Relaxed point defects in MgSb2O6 (P42/mnm)

Each is one defect in a periodic cell, named by the atoms that it adds and removes. Nearby atoms may have rearranged, and its site needn't be the most stable one. Unless it was free, the lattice is the bulk crystal's, which may come from another functional.

Sb in place of one O atom (Mg10O59Sb21, charge +3), loosely relaxed in r2SCAN:
90
Lattice="-4.6674 0 -9.2643 -4.6674 -9.3349 0 -9.3349 4.6674 0" pbc="T T T"
O -15.56 -5.977 -9.256
Mg -9.509 -0.024 -9.26
O -12.466 1.432 -9.262
O -7.928 1.574 -9.258
Mg -14.008 -4.589 -9.242
Mg -9.315 -4.63 -9.25
Sb -17.936 -4.381 -9.219
O -10.289 -8.449 -7.763
O -8.196 -0.835 -7.808
Sb -11.655 -6.845 -7.676
O -13.064 -5.528 -7.678
O -10.273 -3.757 -7.667
Sb -6.934 -2.462 -7.689
Sb -11.652 -2.35 -7.715
Sb -16.343 -2.304 -7.697
O -13.022 -0.926 -7.678
O -14.883 0.841 -7.681
O -10.18 0.932 -7.684
Sb -11.595 2.287 -7.679
O -8.391 -5.489 -7.646
O -14.906 -3.747 -7.636
O -13.011 3.751 -7.591
O -10.623 -1.411 -6.284
O -7.842 1.431 -6.254
O -10.688 -6.072 -6.187
Sb -13.996 -4.631 -6.169
Sb -9.316 -4.623 -6.164
O -12.581 -3.228 -6.211
O -7.93 -3.19 -6.193
O -15.392 -1.426 -6.213
O -6.007 -1.439 -6.247
Sb -13.957 -0.044 -6.181
Sb -9.226 -0.004 -6.22
O -12.569 1.403 -6.228
O -10.689 3.239 -6.216
O -8.014 -7.911 -6.135
Sb -4.686 0.013 -6.088
O -5.523 -3.791 -4.655
Mg -11.643 -2.32 -4.686
O -8.309 -0.857 -4.683
O -10.12 0.899 -4.68
Mg -11.634 -6.97 -4.618
Mg -7.02 -6.98 -4.635
O -13.085 -5.507 -4.626
O -8.425 -5.506 -4.615
O -14.911 -3.765 -4.61
O -10.238 -3.763 -4.626
Mg -6.915 -2.324 -4.616
O -13.069 -0.892 -4.62
O -3.73 -0.893 -4.592
O -5.573 0.853 -4.555
Mg -11.614 2.315 -4.646
O -10.64 -1.375 -3.197
O -6.036 -6.074 -3.063
Sb -14.027 -4.655 -3.101
Sb -4.653 -4.654 -3.101
Sb -9.332 -4.624 -3.09
O -3.247 -3.252 -3.061
O -7.915 -3.232 -3.055
Sb -9.212 0.019 -3.148
O -7.863 1.435 -3.053
O -7.917 -7.878 -3.01
O -10.686 -6.068 -3.026
O -12.622 -3.21 -2.961
O -5.944 -1.45 -2.986
Sb -4.581 -0.013 -3.037
O -10.708 3.229 -3.029
Sb -11.507 -2.146 -1.69
O -8.368 3.693 -1.671
Sb -7.021 -6.848 -1.584
O -3.693 -5.567 -1.588
O -8.421 -5.501 -1.563
O -5.583 -3.784 -1.594
O -10.297 -3.705 -1.589
Sb -2.259 -2.461 -1.583
Sb -6.976 -2.36 -1.556
O -8.338 -0.917 -1.641
O -10.204 0.838 -1.642
O -5.535 0.919 -1.572
Sb -6.924 2.302 -1.572
O -5.692 -8.438 -1.525
O -3.541 -0.844 -1.465
O -10.723 -1.417 -0.079
O -6.056 -6.103 -0.005
O -7.884 -3.209 -0.01
O -3.184 -3.247 -0.01
O -1.27 -1.636 -0.003
O -6.088 -1.494 -0.007
Mg -9.234 -0.017 -0.027
Mg -2.177 0.012 -0.004

Sb in place of one O atom (Mg10O59Sb21, charge +5), loosely relaxed in r2SCAN:
90
Lattice="-4.6674 0 -9.2643 -4.6674 -9.3349 0 -9.3349 4.6674 0" pbc="T T T"
O -10.783 -6.048 -9.255
O -15.631 -5.888 -9.261
Mg -13.915 -4.558 -9.256
Mg -9.349 -4.63 -9.259
Sb -17.206 -4.524 -9.255
O -7.89 -3.273 -9.261
Mg -6.585 0.061 -9.262
O -7.872 1.513 -9.26
O -8.188 -0.85 -7.775
O -10.272 -8.395 -7.737
Sb -11.669 -6.861 -7.675
O -8.386 -5.561 -7.664
O -13.119 -5.531 -7.682
O -10.274 -3.763 -7.663
O -15.056 -3.728 -7.702
Sb -6.959 -2.474 -7.697
Sb -11.636 -2.322 -7.73
O -13.047 -0.915 -7.666
O -14.939 0.766 -7.658
O -10.154 0.922 -7.712
O -13.018 3.716 -7.696
Sb -11.58 2.212 -7.648
Sb -16.249 -2.143 -7.523
O -7.963 -7.895 -6.264
O -12.645 -3.212 -6.26
O -5.982 -1.471 -6.271
O -10.643 -1.405 -6.282
O -10.714 -6.051 -6.196
Sb -14.016 -4.635 -6.161
Sb -9.349 -4.622 -6.154
O -7.94 -3.233 -6.197
Sb -9.214 -0.016 -6.218
Sb -4.732 0.043 -6.166
O -12.568 1.432 -6.199
O -7.877 1.455 -6.242
O -10.722 3.264 -6.244
O -15.324 -1.409 -6.057
Sb -13.918 0.001 -6.146
O -5.52 -3.759 -4.652
Mg -11.674 -2.336 -4.72
O -8.311 -0.854 -4.672
O -3.708 -0.838 -4.676
O -10.142 0.889 -4.691
Mg -11.655 -6.952 -4.632
Mg -7.053 -7.001 -4.576
O -13.116 -5.491 -4.598
O -8.457 -5.528 -4.622
O -14.956 -3.78 -4.626
O -10.264 -3.774 -4.614
Mg -6.935 -2.327 -4.626
O -13.053 -0.862 -4.595
O -5.541 0.894 -4.587
Mg -11.6 2.35 -4.619
O -10.636 -1.416 -3.223
Sb -9.25 0.009 -3.154
O -6.054 -6.053 -3.055
Sb -14.069 -4.625 -3.074
Sb -9.342 -4.629 -3.085
Sb -4.678 -4.625 -3.097
O -3.265 -3.23 -3.066
Sb -4.559 -0.026 -3.076
O -7.928 1.462 -3.063
O -7.903 -7.889 -2.996
O -10.739 -6.054 -3.008
O -12.627 -3.234 -3.006
O -7.945 -3.226 -3.036
O -5.961 -1.423 -3.016
O -10.658 3.198 -2.987
Sb -11.575 -2.141 -1.758
Sb -7.006 -6.856 -1.57
O -3.715 -5.566 -1.594
O -8.459 -5.534 -1.564
O -5.597 -3.76 -1.594
O -10.376 -3.715 -1.555
Sb -2.295 -2.476 -1.562
Sb -6.97 -2.323 -1.567
O -8.369 -0.906 -1.631
O -10.278 0.759 -1.628
O -5.508 0.904 -1.578
Sb -6.917 2.214 -1.614
O -8.362 3.718 -1.55
O -5.61 -8.389 -1.517
O -3.526 -0.853 -1.508
O -7.888 -3.159 -0.012
O -1.287 -1.702 0
O -10.908 -1.546 -0.005
O -6.075 -1.464 -0.014
Mg -4.726 -0.052 -0.013
Mg -9.267 -0.022 -0.014
O -7.769 1.425 0

Sb in place of one O atom (Mg10O59Sb21, charge +2, atomic moments summing to 0.8 μB), loosely relaxed in r2SCAN:
90
Lattice="-4.6674 0 -9.2643 -4.6674 -9.3349 0 -9.3349 4.6674 0" pbc="T T T"
O -12.676 -3.178 -9.26
O -6.128 -1.478 -9.258
Sb -16.493 -2.493 -7.854
Sb -11.677 2.317 -7.763
O -10.256 -8.441 -7.727
Sb -11.631 -7.055 -7.743
O -12.976 -5.614 -7.736
O -8.453 -5.46 -7.694
O -14.865 -3.861 -7.695
O -10.445 -3.744 -7.692
Sb -11.772 -2.287 -7.72
Sb -7.081 -2.341 -7.728
O -13.13 -0.865 -7.665
O -8.414 -0.892 -7.688
O -15.045 0.889 -7.692
O -10.292 0.907 -7.694
O -13.023 3.763 -7.739
Sb -13.974 -4.813 -6.278
Sb -9.422 -4.617 -6.266
O -10.742 -1.396 -6.285
O -12.657 1.489 -6.251
O -10.706 -6.136 -6.228
O -8.035 -3.203 -6.224
O -6.106 -1.472 -6.231
Sb -4.721 -0.102 -6.191
Sb -9.344 0.026 -6.206
Sb -14.046 0.122 -6.204
O -7.93 1.411 -6.241
O -10.724 3.171 -6.245
O -12.726 -3.168 -6.112
O -15.223 -1.46 -5.979
Sb -7.485 -7.23 -4.853
O -13.092 -5.59 -4.669
O -8.458 -5.478 -4.65
O -14.981 -3.967 -4.658
Mg -11.397 -2.26 -4.673
O -10.264 -3.838 -4.648
O -5.603 -3.715 -4.623
Mg -14 -2.332 -4.636
Mg -7.099 -2.333 -4.632
O -8.494 -0.877 -4.642
O -3.778 -0.926 -4.558
O -13.011 -0.71 -4.608
O -5.591 0.846 -4.565
O -10.265 0.874 -4.65
Mg -11.682 2.311 -4.644
Mg -6.992 2.296 -4.648
O -6.027 -6.198 -3.194
O -12.74 -3.184 -3.222
O -10.723 -6.123 -3.055
Sb -13.993 -4.815 -3.074
Sb -9.39 -4.659 -3.056
Sb -4.71 -4.525 -3.066
O -10.728 -1.415 -3.052
Sb -9.357 0.034 -3.087
O -7.966 1.433 -3.062
O -8.031 -7.927 -2.973
O -8.023 -3.237 -3.044
O -3.317 -3.178 -3.031
O -6.135 -1.483 -3.036
Sb -4.751 -0.102 -3.044
O -10.725 3.168 -3.049
O -5.648 -8.495 -1.677
O -3.805 -5.549 -1.66
Sb -6.971 -7.018 -1.559
O -8.349 -5.572 -1.639
O -10.373 -3.777 -1.63
O -5.73 -3.786 -1.586
Sb -11.742 -2.309 -1.638
O -8.449 -0.889 -1.6
O -3.745 -0.918 -1.573
O -10.331 0.893 -1.597
O -5.643 0.852 -1.582
Sb -6.994 2.282 -1.565
O -8.373 3.72 -1.599
Sb -7.102 -2.328 -1.539
Sb -2.355 -2.334 -1.538
O -12.697 -3.247 -0.247
O -10.743 -6.174 -0.044
O -6.063 -6.158 -0.04
Mg -9.343 -4.701 -0.04
Mg -4.722 -4.644 -0.015
O -3.304 -3.196 -0.02
O -10.864 -1.51 -0.045
O -6.172 -1.457 -0.01
Mg -9.427 -0.033 -0.012
Mg -4.691 -0.012 0.001
O -7.934 1.435 -0.024
O -3.218 1.437 -0.034
Mg -9.372 4.624 -0.041

Sb in place of one O atom (Mg10O59Sb21, charge +4, atomic moments summing to 0.8 μB), loosely relaxed in r2SCAN:
90
Lattice="-4.6674 0 -9.2643 -4.6674 -9.3349 0 -9.3349 4.6674 0" pbc="T T T"
O -10.721 -6.097 -9.261
O -15.494 -6.011 -9.258
Mg -9.313 -4.631 -9.256
O -12.464 1.429 -9.263
O -7.932 1.58 -9.256
Mg -14.009 -4.584 -9.25
Sb -17.967 -4.232 -9.23
O -10.247 -8.469 -7.835
O -8.203 -0.846 -7.808
Sb -11.673 -6.834 -7.681
O -13.081 -5.519 -7.671
O -8.375 -5.52 -7.653
O -10.275 -3.777 -7.667
Sb -6.939 -2.472 -7.692
Sb -11.651 -2.356 -7.72
O -13.033 -0.932 -7.673
O -14.91 0.803 -7.681
O -10.179 0.944 -7.672
Sb -11.589 2.309 -7.701
O -13.026 3.8 -7.7
O -14.93 -3.728 -7.645
Sb -16.293 -2.259 -7.605
O -10.624 -1.415 -6.292
O -5.993 -1.449 -6.26
O -7.808 1.406 -6.271
O -7.997 -7.914 -6.156
O -10.668 -6.101 -6.202
Sb -14.005 -4.625 -6.16
Sb -9.318 -4.633 -6.163
O -12.595 -3.229 -6.22
O -7.932 -3.203 -6.197
Sb -13.931 -0.014 -6.173
Sb -9.225 -0.007 -6.223
O -12.586 1.457 -6.249
O -10.722 3.278 -6.229
O -15.36 -1.414 -6.143
Sb -4.671 -0.007 -6.111
O -5.518 -3.782 -4.652
Mg -11.641 -2.318 -4.71
O -8.297 -0.84 -4.68
O -10.114 0.907 -4.686
Mg -11.626 -6.981 -4.619
Mg -7.018 -6.994 -4.595
O -13.09 -5.525 -4.627
O -8.434 -5.526 -4.614
O -14.913 -3.777 -4.593
O -10.243 -3.77 -4.637
Mg -6.92 -2.324 -4.62
O -13.044 -0.866 -4.619
O -3.713 -0.887 -4.606
O -5.548 0.856 -4.574
Mg -11.603 2.321 -4.647
O -10.63 -1.381 -3.219
Sb -14.011 -4.675 -3.093
Sb -9.337 -4.621 -3.098
Sb -4.651 -4.648 -3.103
O -7.917 -3.235 -3.063
O -3.25 -3.242 -3.062
Sb -9.213 0.028 -3.146
O -7.869 -7.913 -2.981
O -6.013 -6.096 -3.045
O -10.723 -6.042 -3.02
O -12.624 -3.222 -2.997
O -5.948 -1.447 -2.99
Sb -4.577 -0.021 -3.042
O -7.902 1.486 -3.028
O -10.684 3.217 -3.008
Sb -11.518 -2.161 -1.736
Sb -7.022 -6.836 -1.569
O -3.687 -5.58 -1.594
O -8.429 -5.504 -1.574
O -5.589 -3.793 -1.596
O -10.302 -3.698 -1.594
Sb -2.267 -2.473 -1.577
Sb -6.98 -2.364 -1.564
O -8.355 -0.925 -1.639
O -10.239 0.795 -1.629
O -5.534 0.927 -1.594
Sb -6.92 2.318 -1.554
O -8.377 3.763 -1.552
O -3.546 -0.851 -1.465
O -5.627 -8.457 -1.444
O -10.806 -1.499 -0.053
O -3.192 -3.259 -0.007
O -7.89 -3.208 -0.012
O -1.284 -1.645 -0.002
O -6.09 -1.503 -0.012
Mg -9.245 -0.03 -0.022
Mg -4.871 -0.015 0.001
Mg -2.224 -0.013 -0.004

Sb in place of one Mg atom (Mg9O60Sb21, charge +3), loosely relaxed in r2SCAN:
90
Lattice="-4.6674 0 -9.2643 -4.6674 -9.3349 0 -9.3349 4.6674 0" pbc="T T T"
Mg -9.299 -0.056 -9.254
O -10.236 -8.441 -7.736
Sb -11.73 -6.946 -7.721
O -13.126 -5.575 -7.705
O -8.411 -5.592 -7.683
O -14.974 -3.722 -7.696
O -10.256 -3.749 -7.674
Sb -7.008 -2.378 -7.661
Sb -16.327 -2.289 -7.67
Sb -11.662 -2.33 -7.722
O -13.08 -0.921 -7.676
O -8.356 -0.945 -7.673
O -14.925 0.922 -7.682
O -10.198 0.906 -7.684
Sb -11.598 2.269 -7.728
O -13.092 3.77 -7.737
O -10.729 -6.12 -6.251
O -12.599 1.445 -6.255
O -10.779 3.29 -6.26
O -7.953 -7.931 -6.232
Sb -9.351 -4.672 -6.183
Sb -14.026 -4.637 -6.222
O -12.61 -3.255 -6.243
O -7.925 -3.276 -6.19
O -15.416 -1.395 -6.195
O -10.729 -1.406 -6.236
O -6.038 -1.406 -6.224
Sb -13.987 0.001 -6.184
Sb -9.3 -0.03 -6.181
O -7.872 1.378 -6.248
Sb -4.661 -0.002 -6.108
O -13.124 -5.559 -4.679
O -14.919 -3.775 -4.652
Mg -11.675 -2.326 -4.665
Mg -11.639 2.317 -4.657
Mg -11.664 -7.003 -4.636
Mg -7.023 -6.986 -4.614
O -8.485 -5.571 -4.623
O -10.258 -3.789 -4.644
O -5.549 -3.78 -4.639
Mg -6.988 -2.344 -4.607
O -13.114 -0.89 -4.633
O -8.405 -0.881 -4.627
O -3.744 -0.895 -4.619
O -10.178 0.901 -4.649
O -5.538 0.888 -4.593
Sb -14.001 -4.67 -3.164
Sb -4.676 -4.671 -3.089
Sb -9.363 -4.641 -3.091
O -3.247 -3.275 -3.076
O -10.738 -1.393 -3.082
Sb -9.312 0.003 -3.089
O -7.884 -7.959 -3.012
O -6.064 -6.115 -3.016
O -10.79 -6.048 -3.023
O -12.625 -3.264 -3.048
O -7.933 -3.264 -3.036
O -6.052 -1.415 -3.029
Sb -4.636 -0.033 -3.05
O -7.933 1.45 -3.021
O -10.708 3.26 -3.04
O -8.465 -5.575 -1.587
O -3.738 -5.592 -1.59
O -10.305 -3.725 -1.599
O -5.582 -3.749 -1.596
Sb -2.335 -2.381 -1.601
Sb -11.655 -2.292 -1.612
Sb -6.999 -2.34 -1.551
O -8.407 -0.922 -1.598
O -3.687 -0.947 -1.575
O -10.251 0.921 -1.589
O -5.537 0.905 -1.566
Sb -6.933 2.276 -1.55
O -5.571 -8.44 -1.536
Sb -7.065 -6.939 -1.544
O -8.426 3.771 -1.536
O -10.796 -6.097 -0.005
O -6.106 -6.125 -0.001
Sb -13.998 -4.669 -0.004
Mg -9.364 -4.614 -0.018
Mg -4.664 -4.645 -0.004
O -12.614 -3.251 -0.006
O -7.894 -3.215 -0.003
O -3.162 -3.194 0
O -10.833 -1.476 -0.008
O -6.101 -1.455 -0.005
O -1.381 -1.418 -0.001
Mg -9.332 -0.026 -0.004
O -3.199 1.427 -0.002
O -7.887 1.454 -0.007

Sb in place of one Mg atom (Mg9O60Sb21, charge +1), loosely relaxed in r2SCAN:
90
Lattice="-4.6674 0 -9.2643 -4.6674 -9.3349 0 -9.3349 4.6674 0" pbc="T T T"
O -6.116 -1.476 -9.262
Mg -9.303 -0.044 -9.248
Sb -11.717 -6.965 -7.711
O -13.107 -5.578 -7.72
O -8.415 -5.584 -7.674
O -14.945 -3.717 -7.703
O -10.257 -3.741 -7.679
Sb -7.025 -2.391 -7.672
Sb -16.31 -2.277 -7.684
Sb -11.661 -2.328 -7.721
O -13.07 -0.923 -7.68
O -8.386 -0.95 -7.666
O -14.917 0.917 -7.673
O -10.217 0.905 -7.686
Sb -11.613 2.286 -7.715
O -10.268 -8.409 -7.641
O -13.065 3.731 -7.648
O -7.932 -7.925 -6.235
O -10.749 -6.084 -6.231
Sb -9.355 -4.671 -6.183
Sb -14.014 -4.645 -6.232
O -12.596 -3.257 -6.244
O -7.933 -3.282 -6.185
O -15.404 -1.391 -6.195
O -10.737 -1.406 -6.229
O -6.059 -1.421 -6.222
Sb -13.98 0.002 -6.181
Sb -9.313 -0.022 -6.179
O -12.577 1.411 -6.227
O -7.912 1.395 -6.229
O -10.744 3.273 -6.241
Sb -4.662 -0.005 -6.093
O -13.109 -5.554 -4.697
O -14.91 -3.767 -4.68
Mg -11.676 -2.33 -4.655
Mg -11.664 -7.003 -4.636
Mg -7.023 -6.994 -4.628
O -8.471 -5.564 -4.631
O -10.244 -3.776 -4.64
O -5.547 -3.773 -4.639
Mg -6.987 -2.34 -4.616
O -13.115 -0.897 -4.633
O -8.418 -0.893 -4.632
O -3.753 -0.902 -4.591
O -10.193 0.893 -4.641
O -5.552 0.883 -4.576
Mg -11.639 2.324 -4.644
Sb -13.999 -4.666 -3.18
Sb -4.683 -4.673 -3.092
Sb -9.349 -4.649 -3.093
O -3.26 -3.279 -3.076
O -10.73 -1.388 -3.086
Sb -9.307 0.001 -3.089
O -7.921 -7.94 -3.032
O -10.75 -6.065 -3.043
O -6.087 -6.081 -3.044
O -7.925 -3.264 -3.043
O -12.603 -3.25 -3.049
O -6.065 -1.413 -3.028
Sb -4.648 -0.024 -3.038
O -7.914 1.415 -3.042
O -10.728 3.252 -3.037
O -5.599 -8.403 -1.626
Sb -7.05 -6.956 -1.558
O -8.446 -5.575 -1.585
O -3.745 -5.587 -1.6
O -10.276 -3.72 -1.606
O -5.592 -3.747 -1.592
Sb -2.352 -2.392 -1.587
Sb -11.638 -2.279 -1.599
Sb -7.001 -2.342 -1.552
O -3.715 -0.951 -1.568
O -8.406 -0.93 -1.593
O -10.248 0.913 -1.597
O -5.555 0.908 -1.551
Sb -6.946 2.295 -1.562
O -8.394 3.74 -1.63
O -10.794 -6.094 -0.006
O -6.104 -6.133 0
Sb -13.999 -4.667 -0.004
Mg -4.677 -4.667 -0.004
Mg -9.36 -4.626 -0.023
O -12.547 -3.194 -0.009
O -7.891 -3.219 -0.002
O -3.208 -3.242 0
O -6.104 -1.451 -0.005
O -10.786 -1.427 -0.008
Mg -9.318 -0.003 -0.003
O -3.201 1.424 -0.002
O -7.889 1.462 -0.008

Sb in place of one Mg atom (Mg9O60Sb21, charge +2, atomic moments summing to 0.9 μB), loosely relaxed in r2SCAN:
90
Lattice="-4.6674 0 -9.2643 -4.6674 -9.3349 0 -9.3349 4.6674 0" pbc="T T T"
Mg -9.302 -0.05 -9.251
O -10.246 -8.427 -7.702
Sb -11.722 -6.956 -7.718
O -13.119 -5.58 -7.711
O -8.412 -5.587 -7.68
O -14.96 -3.719 -7.701
O -10.254 -3.742 -7.676
Sb -7.013 -2.382 -7.666
Sb -16.322 -2.286 -7.677
Sb -11.661 -2.329 -7.721
O -13.077 -0.924 -7.678
O -8.373 -0.949 -7.671
O -14.922 0.919 -7.678
O -10.204 0.909 -7.683
Sb -11.605 2.278 -7.724
O -13.082 3.754 -7.705
O -10.768 3.285 -6.251
O -7.943 -7.928 -6.231
O -10.737 -6.105 -6.242
Sb -9.352 -4.673 -6.184
Sb -14.023 -4.64 -6.228
O -12.602 -3.258 -6.245
O -7.927 -3.281 -6.188
O -15.411 -1.393 -6.196
O -10.734 -1.404 -6.233
O -6.049 -1.412 -6.222
Sb -13.984 0.002 -6.183
Sb -9.304 -0.026 -6.18
O -12.59 1.431 -6.244
O -7.883 1.38 -6.24
Sb -4.662 -0.002 -6.101
O -13.119 -5.559 -4.69
O -14.913 -3.77 -4.666
Mg -11.674 -2.327 -4.661
Mg -11.641 2.32 -4.652
Mg -11.665 -7.003 -4.636
Mg -7.022 -6.99 -4.62
O -8.479 -5.569 -4.626
O -10.25 -3.782 -4.644
O -5.548 -3.777 -4.638
Mg -6.988 -2.343 -4.611
O -13.114 -0.893 -4.634
O -8.412 -0.888 -4.628
O -3.749 -0.9 -4.606
O -10.184 0.899 -4.647
O -5.543 0.888 -4.582
Sb -14 -4.668 -3.172
Sb -4.678 -4.673 -3.09
Sb -9.358 -4.645 -3.092
O -3.252 -3.277 -3.076
O -10.735 -1.389 -3.084
Sb -9.31 0.003 -3.089
O -7.895 -7.955 -3.02
O -10.779 -6.051 -3.032
O -6.072 -6.101 -3.028
O -12.613 -3.258 -3.05
O -7.929 -3.266 -3.039
O -6.06 -1.412 -3.028
Sb -4.64 -0.03 -3.043
O -7.925 1.436 -3.029
O -10.72 3.258 -3.04
O -5.58 -8.424 -1.567
O -8.459 -5.579 -1.588
O -3.741 -5.589 -1.594
O -10.29 -3.721 -1.601
O -5.585 -3.746 -1.595
Sb -2.341 -2.384 -1.595
Sb -11.649 -2.288 -1.605
Sb -7 -2.341 -1.551
O -3.702 -0.95 -1.57
O -8.409 -0.928 -1.596
O -10.25 0.917 -1.592
O -5.544 0.91 -1.56
Sb -6.94 2.286 -1.553
O -8.417 3.757 -1.57
Sb -7.057 -6.948 -1.548
O -10.794 -6.095 -0.006
O -6.109 -6.123 0
Sb -13.998 -4.669 -0.004
Mg -4.669 -4.653 -0.004
Mg -9.361 -4.62 -0.021
O -12.587 -3.231 -0.008
O -7.891 -3.219 -0.003
O -3.181 -3.214 0
O -10.814 -1.455 -0.007
O -6.104 -1.451 -0.006
O -1.408 -1.439 0.001
Mg -9.326 -0.017 -0.004
O -3.2 1.425 -0.001
O -7.887 1.453 -0.007
